Relaxed structures: Pnma SrCaGe(100) on R-3m KPrTe2(10-14)

2 cells of SrCaGe(100) on 2 of KPrTe2(10-14), with [001] along [1-210]; the film is strained by +1.5% and −1.3% in the plane and +0.0% along its normal. The learned potential PET-MAD placed the film on the substrate, for up to three pairs of terminations. DFT then relaxed up to 6 Å on each side of the interface, with the rest of the substrate held and the rest of the film rigid, and the same atoms of each slab alone.

The interface (24 Ca, 24 Ge, 14 K, 14 Pr, 24 Sr and 28 Te atoms), relaxed in r2SCAN+rVV10:
128
Lattice="9.2523 0 0 0 9.7197 0 0 0 60.48" pbc="T T F"
Te 2.319 8.751 7.037
Te 6.945 8.751 7.037
K 0.006 6.1 7.198
K 4.632 6.1 7.198
Pr 0.003 1.121 7.436
Pr 4.63 1.121 7.436
Te 2.314 3.392 7.356
Te 6.94 3.392 7.356
Te -0.001 1.257 10.562
Te 4.625 1.257 10.562
Pr 2.313 3.522 10.588
Pr 6.939 3.522 10.588
K 2.313 8.35 10.576
K 6.939 8.35 10.576
Te 4.622 5.741 10.721
Te 9.248 5.741 10.721
Te 2.313 3.548 13.842
Te 6.939 3.548 13.842
K 0 0.912 13.977
K 4.626 0.912 13.977
Pr 0 5.772 13.977
Pr 4.626 5.772 13.977
Te 2.313 7.997 14.112
Te 6.939 7.997 14.112
Te 0 5.75 17.189
Te 4.626 5.75 17.189
K 2.313 3.114 17.324
K 6.939 3.114 17.324
Pr 2.313 7.974 17.324
Pr 6.939 7.974 17.324
Te 0 0.479 17.459
Te 4.626 0.479 17.459
Te 2.313 7.951 20.536
Te 6.939 7.951 20.536
Pr 0 0.456 20.671
Pr 4.626 0.456 20.671
K 0 5.316 20.671
K 4.626 5.316 20.671
Te 2.313 2.681 20.806
Te 6.939 2.681 20.806
Te 4.629 0.497 23.908
Te 9.251 0.482 23.881
K 6.951 7.555 23.894
Pr 2.29 2.708 24.031
Pr 6.965 2.726 23.975
K 2.303 7.569 24.019
Te 0.019 4.909 24.244
Te 4.609 4.928 24.19
Te 6.928 2.762 27.152
Te 6.935 7.181 27.186
K 0.043 0.104 27.316
Te 2.335 2.754 27.328
Pr 4.637 5.026 27.324
Te 2.346 7.21 27.464
K 4.626 0.115 27.559
Pr 0.051 5.028 27.66
Sr 7.386 2.484 30.247
Sr 7.387 7.566 30.258
Ca 1.984 2.507 30.491
Ca 1.995 7.536 30.535
Ge 0.013 5.008 30.893
Ge 0 0.175 31.479
Ge 4.624 2.618 31.912
Ge 4.636 7.464 31.942
Ca 6.189 5.037 32.47
Ca 6.164 0.178 32.58
Sr 2.628 5.031 33.304
Sr 2.639 0.18 33.418
Sr 8.646 2.569 33.898
Sr 8.633 7.519 33.914
Ca 4.966 2.636 34.906
Ca 4.961 7.45 34.913
Ge 6.677 0.182 35.594
Ge 6.677 5.042 35.594
Ge 2.055 2.612 35.842
Ge 2.055 7.472 35.842
Ca 0.38 0.177 36.544
Ca 0.38 5.037 36.544
Sr 4.015 0.193 37.562
Sr 4.015 5.053 37.562
Sr 7.334 2.599 37.918
Sr 7.334 7.459 37.918
Ca 1.716 2.616 38.934
Ca 1.716 7.476 38.934
Ge 0.049 0.179 39.632
Ge 0.049 5.038 39.632
Ge 4.675 2.61 39.891
Ge 4.675 7.47 39.891
Ca 6.345 0.188 40.588
Ca 6.345 5.048 40.588
Sr 2.711 0.171 41.604
Sr 2.711 5.031 41.604
Sr 8.641 2.621 41.959
Sr 8.641 7.481 41.959
Ca 5.008 2.609 42.98
Ca 5.008 7.469 42.98
Ge 6.677 0.182 43.682
Ge 6.677 5.042 43.682
Ge 2.055 2.612 43.93
Ge 2.055 7.472 43.93
Ca 0.38 0.177 44.632
Ca 0.38 5.037 44.632
Sr 4.015 0.193 45.651
Sr 4.015 5.053 45.651
Sr 7.334 2.599 46.006
Sr 7.334 7.459 46.006
Ca 1.716 2.616 47.022
Ca 1.716 7.476 47.022
Ge 0.049 0.179 47.72
Ge 0.049 5.038 47.72
Ge 4.675 2.61 47.979
Ge 4.675 7.47 47.979
Ca 6.355 0.177 48.613
Ca 6.355 5.037 48.613
Sr 2.742 0.18 49.682
Sr 2.742 5.039 49.682
Sr 8.659 2.608 50.077
Sr 8.659 7.468 50.077
Ca 5.157 2.609 51.031
Ca 5.157 7.469 51.031
Ge 6.705 0.179 51.614
Ge 6.705 5.038 51.614
Ge 2.132 2.61 52.203
Ge 2.132 7.47 52.203
Ca 0.18 0.179 52.799
Ca 0.18 5.039 52.799
Sr 3.97 0.182 53.44
Sr 3.97 5.042 53.44

The strained slab of Pnma SrCaGe(100) alone (24 Ca, 24 Ge and 24 Sr atoms), relaxed in r2SCAN+rVV10:
72
Lattice="9.2523 0 0 0 9.7197 0 0 0 38.4" pbc="T T F"
Sr 7.406 2.635 7.531
Sr 7.406 7.495 7.531
Ca 1.944 2.635 8.128
Ca 1.944 7.495 8.128
Ge 9.226 0.205 8.795
Ge 9.226 5.065 8.795
Ge 4.659 2.635 9.341
Ge 4.659 7.495 9.341
Ca 6.198 0.205 9.923
Ca 6.198 5.065 9.923
Sr 2.674 0.205 10.868
Sr 2.674 5.065 10.868
Sr 8.616 2.634 11.294
Sr 8.616 7.494 11.294
Ca 4.985 2.637 12.334
Ca 4.985 7.497 12.334
Ge 6.677 0.205 13.01
Ge 6.677 5.065 13.01
Ge 2.054 2.636 13.258
Ge 2.054 7.496 13.258
Ca 0.38 0.2 13.96
Ca 0.38 5.06 13.96
Sr 4.015 0.216 14.979
Sr 4.015 5.076 14.979
Sr 7.334 2.623 15.334
Sr 7.334 7.482 15.334
Ca 1.716 2.639 16.35
Ca 1.716 7.499 16.35
Ge 0.049 0.202 17.049
Ge 0.049 5.062 17.049
Ge 4.675 2.633 17.307
Ge 4.675 7.493 17.307
Ca 6.344 0.211 18.005
Ca 6.344 5.071 18.005
Sr 2.71 0.194 19.02
Sr 2.71 5.054 19.02
Sr 8.64 2.644 19.376
Sr 8.64 7.504 19.376
Ca 5.008 2.632 20.396
Ca 5.008 7.492 20.396
Ge 6.677 0.205 21.098
Ge 6.677 5.065 21.098
Ge 2.054 2.636 21.346
Ge 2.054 7.496 21.346
Ca 0.38 0.2 22.049
Ca 0.38 5.06 22.049
Sr 4.015 0.216 23.067
Sr 4.015 5.076 23.067
Sr 7.334 2.623 23.422
Sr 7.334 7.482 23.422
Ca 1.716 2.639 24.439
Ca 1.716 7.499 24.439
Ge 0.049 0.202 25.137
Ge 0.049 5.062 25.137
Ge 4.675 2.633 25.395
Ge 4.675 7.493 25.395
Ca 6.355 0.2 26.029
Ca 6.355 5.06 26.029
Sr 2.741 0.203 27.098
Sr 2.741 5.063 27.098
Sr 8.658 2.632 27.494
Sr 8.658 7.491 27.494
Ca 5.157 2.633 28.448
Ca 5.157 7.492 28.448
Ge 6.704 0.202 29.031
Ge 6.704 5.062 29.031
Ge 2.132 2.634 29.619
Ge 2.132 7.493 29.619
Ca 0.179 0.202 30.215
Ca 0.179 5.062 30.215
Sr 3.97 0.206 30.856
Sr 3.97 5.065 30.856
